Relaxed structures from a DFT study of the etch step NF3(g) → F (on 2 Hf) + NF2 (on 1 Hf) (NF3 breaking its N-F bond) on bare monoclinic HfO2(001)

They can include metastable forms and reference structures, such as a clean host or a free molecule. Learned potentials proposed many of the starting structures, and made any amorphous part.

A slab (F3Hf32NO64), relaxed in r2SCAN+rVV10 with the first 24 atoms held:
100
Lattice="10.179 0 0 0 10.3684 0 0 0 25" pbc="T T F"
O 4.043 3.686 6
O 9.132 3.686 6
O 4.043 8.87 6
O 9.132 8.87 6
O 1.29 1.035 6.263
O 6.38 1.035 6.263
O 1.29 6.219 6.263
O 6.38 6.219 6.263
Hf 2.806 4.949 6.895
Hf 7.896 4.949 6.895
Hf 2.806 10.133 6.895
Hf 7.896 10.133 6.895
Hf 0.106 2.399 7.099
Hf 5.196 2.399 7.099
Hf 0.106 7.583 7.099
Hf 5.196 7.583 7.099
O 1.55 3.67 7.667
O 6.64 3.67 7.667
O 1.55 8.854 7.667
O 6.64 8.854 7.667
O 3.633 1.3 7.998
O 8.723 1.3 7.998
O 3.633 6.484 7.998
O 8.723 6.484 7.998
O 3.924 3.966 8.596
O 9.013 3.967 8.595
O 3.923 9.151 8.598
O 9.015 9.151 8.592
O 0.874 1.601 8.985
O 5.962 1.602 8.987
O 0.875 6.785 8.984
O 5.964 6.784 8.986
Hf 2.46 2.818 9.475
Hf 7.549 2.819 9.473
Hf 2.459 8.003 9.474
Hf 7.551 8.003 9.47
Hf 4.743 0.241 9.819
Hf 9.833 0.24 9.816
Hf 4.744 5.423 9.816
Hf 9.833 5.425 9.816
O 1.227 4.18 10.292
O 6.316 4.177 10.294
O 1.229 9.367 10.291
O 6.32 9.369 10.286
O 3.194 1.323 10.729
O 8.286 1.326 10.726
O 3.199 6.509 10.724
O 8.287 6.511 10.724
O 3.583 3.861 11.215
O 8.672 3.867 11.212
O 3.585 9.051 11.219
O 8.679 9.053 11.204
O 0.464 1.015 11.647
O 0.468 6.202 11.64
O 5.55 6.189 11.647
O 5.55 1.008 11.653
Hf 7.126 4.948 12.123
Hf 2.042 4.955 12.119
Hf 2.043 10.144 12.121
Hf 7.133 10.136 12.115
Hf 4.316 2.369 12.476
Hf 9.408 2.376 12.466
Hf 4.326 7.558 12.465
Hf 9.413 7.563 12.46
O 0.809 3.603 12.947
O 0.832 8.772 12.945
O 5.93 8.754 12.927
O 5.905 3.586 12.955
O 7.941 1.226 13.346
O 2.851 6.42 13.344
O 7.943 6.415 13.339
O 2.849 1.224 13.355
O 3.145 3.906 13.929
O 8.234 3.893 13.937
O 8.262 9.076 13.922
O 3.163 9.083 13.961
O 0.132 1.535 14.275
O 5.213 1.528 14.294
O 0.138 6.713 14.266
O 5.226 6.713 14.275
Hf 1.578 2.813 14.832
Hf 6.666 2.796 14.841
Hf 1.586 7.98 14.828
Hf 6.701 7.969 14.814
Hf 9.057 0.251 15.041
Hf 3.971 5.434 15.043
Hf 9.066 5.428 15.038
Hf 3.963 0.242 15.084
O 5.563 9.364 15.634
O 0.399 4.174 15.682
O 5.485 4.166 15.677
O 0.41 9.353 15.667
O 7.827 1.517 15.942
O 2.735 1.571 15.935
O 2.736 6.701 15.942
O 7.838 6.688 15.94
N 3.553 9.79 17.543
F 3.99 8.597 18.026
F 4.352 0.33 18.203
F 2.346 9.941 18.154

A slab (F3Hf32NO64), relaxed in r2SCAN+rVV10 with the first 24 atoms held:
100
Lattice="10.179 0 0 0 10.3684 0 0 0 25" pbc="T T F"
O 4.043 3.686 6
O 9.132 3.686 6
O 4.043 8.87 6
O 9.132 8.87 6
O 1.29 1.035 6.263
O 6.38 1.035 6.263
O 1.29 6.219 6.263
O 6.38 6.219 6.263
Hf 2.806 4.949 6.895
Hf 7.896 4.949 6.895
Hf 2.806 10.133 6.895
Hf 7.896 10.133 6.895
Hf 0.106 2.399 7.099
Hf 5.196 2.399 7.099
Hf 0.106 7.583 7.099
Hf 5.196 7.583 7.099
O 1.55 3.67 7.667
O 6.64 3.67 7.667
O 1.55 8.854 7.667
O 6.64 8.854 7.667
O 3.633 1.3 7.998
O 8.723 1.3 7.998
O 3.633 6.484 7.998
O 8.723 6.484 7.998
O 3.924 3.965 8.595
O 9.014 3.966 8.595
O 3.924 9.151 8.598
O 9.016 9.15 8.593
O 0.875 1.6 8.985
O 5.962 1.601 8.987
O 0.875 6.785 8.984
O 5.965 6.783 8.983
Hf 2.46 2.817 9.474
Hf 7.55 2.817 9.472
Hf 2.459 8.003 9.475
Hf 7.552 8.001 9.47
Hf 4.744 0.24 9.819
Hf 9.835 0.238 9.818
Hf 4.744 5.424 9.814
Hf 9.833 5.425 9.816
O 1.227 4.179 10.293
O 6.315 4.175 10.294
O 1.23 9.365 10.296
O 6.321 9.368 10.286
O 3.197 1.324 10.728
O 8.288 1.325 10.725
O 3.2 6.509 10.724
O 8.288 6.509 10.723
O 3.583 3.863 11.216
O 8.672 3.866 11.213
O 3.586 9.052 11.219
O 8.68 9.051 11.207
O 0.467 1.015 11.647
O 0.469 6.201 11.64
O 5.554 6.192 11.639
O 5.55 1.006 11.655
Hf 2.038 4.952 12.121
Hf 7.126 4.95 12.119
Hf 2.046 10.144 12.127
Hf 7.131 10.131 12.117
Hf 4.318 2.372 12.472
Hf 9.406 2.372 12.465
Hf 4.325 7.555 12.463
Hf 9.418 7.563 12.463
O 0.811 3.596 12.949
O 5.929 8.75 12.928
O 5.911 3.585 12.955
O 0.831 8.777 12.951
O 7.939 1.222 13.345
O 2.854 6.414 13.343
O 7.949 6.411 13.338
O 2.856 1.232 13.353
O 3.148 3.894 13.939
O 8.241 3.888 13.94
O 8.256 9.07 13.927
O 3.161 9.09 13.962
O 0.127 1.526 14.272
O 5.223 1.527 14.297
O 0.148 6.71 14.267
O 5.234 6.69 14.257
Hf 1.584 2.789 14.83
Hf 6.671 2.805 14.842
Hf 6.704 7.94 14.81
Hf 1.586 7.989 14.838
Hf 9.052 0.244 15.043
Hf 3.966 5.434 15.042
Hf 9.084 5.416 15.038
Hf 3.992 0.241 15.088
O 5.525 9.296 15.634
O 0.411 4.157 15.681
O 5.489 4.175 15.671
O 0.391 9.345 15.675
O 2.699 1.506 15.936
O 7.812 1.505 15.944
O 2.739 6.706 15.941
O 7.845 6.665 15.939
N 4.788 0.787 17.648
F 5.129 2.116 17.766
F 5.837 0.156 18.244
F 3.79 0.646 18.575

A slab (F3Hf32NO64), relaxed in r2SCAN+rVV10 with the first 24 atoms held:
100
Lattice="10.179 0 0 0 10.3684 0 0 0 25" pbc="T T F"
O 4.043 3.686 6
O 9.132 3.686 6
O 4.043 8.87 6
O 9.132 8.87 6
O 1.29 1.035 6.263
O 6.38 1.035 6.263
O 1.29 6.219 6.263
O 6.38 6.219 6.263
Hf 2.806 4.949 6.895
Hf 7.896 4.949 6.895
Hf 2.806 10.133 6.895
Hf 7.896 10.133 6.895
Hf 0.106 2.399 7.099
Hf 5.196 2.399 7.099
Hf 0.106 7.583 7.099
Hf 5.196 7.583 7.099
O 1.55 3.67 7.667
O 6.64 3.67 7.667
O 1.55 8.854 7.667
O 6.64 8.854 7.667
O 3.633 1.3 7.998
O 8.723 1.3 7.998
O 3.633 6.484 7.998
O 8.723 6.484 7.998
O 3.925 3.965 8.595
O 9.014 3.967 8.594
O 3.924 9.151 8.596
O 9.016 9.15 8.593
O 0.875 1.599 8.986
O 5.963 1.601 8.986
O 0.875 6.783 8.983
O 5.963 6.784 8.987
Hf 2.461 2.817 9.474
Hf 7.551 2.816 9.471
Hf 2.461 8 9.472
Hf 7.552 8 9.471
Hf 4.744 0.24 9.818
Hf 9.835 0.237 9.817
Hf 4.746 5.421 9.817
Hf 9.832 5.425 9.817
O 1.226 4.178 10.292
O 6.318 4.176 10.294
O 1.227 9.358 10.296
O 6.321 9.367 10.287
O 3.196 1.321 10.729
O 8.289 1.324 10.725
O 3.198 6.505 10.722
O 8.286 6.508 10.724
O 3.584 3.859 11.211
O 8.673 3.865 11.21
O 3.587 9.048 11.212
O 8.681 9.051 11.208
O 0.466 1.012 11.648
O 5.553 1.009 11.65
O 0.469 6.203 11.642
O 5.551 6.187 11.65
Hf 7.128 4.946 12.122
Hf 2.044 4.957 12.114
Hf 2.043 10.133 12.122
Hf 7.133 10.136 12.114
Hf 4.316 2.366 12.474
Hf 9.41 2.376 12.463
Hf 4.324 7.559 12.465
Hf 9.418 7.564 12.467
O 0.807 3.609 12.948
O 5.926 8.759 12.931
O 5.904 3.586 12.954
O 0.831 8.773 12.962
O 7.941 1.23 13.344
O 2.853 6.419 13.341
O 7.95 6.41 13.34
O 2.853 1.213 13.354
O 3.146 3.895 13.918
O 8.235 3.892 13.933
O 3.164 9.073 13.944
O 8.254 9.077 13.922
O 0.138 1.534 14.273
O 5.214 1.523 14.29
O 0.143 6.719 14.279
O 5.224 6.719 14.281
Hf 1.565 2.827 14.834
Hf 6.678 2.779 14.834
Hf 1.609 7.968 14.845
Hf 6.682 7.987 14.822
Hf 9.066 0.242 15.033
Hf 3.986 5.407 15.032
Hf 9.053 5.439 15.036
Hf 3.941 0.253 15.076
O 5.538 9.378 15.64
O 5.502 4.149 15.676
O 0.374 4.171 15.686
O 0.403 9.342 15.674
O 7.838 1.501 15.943
O 2.736 1.594 15.936
O 2.71 6.61 15.937
O 7.828 6.703 15.941
F 3.131 9.236 16.908
N 2.095 9.164 18.024
F 1.818 0.086 18.218
F 2.918 8.872 19.054
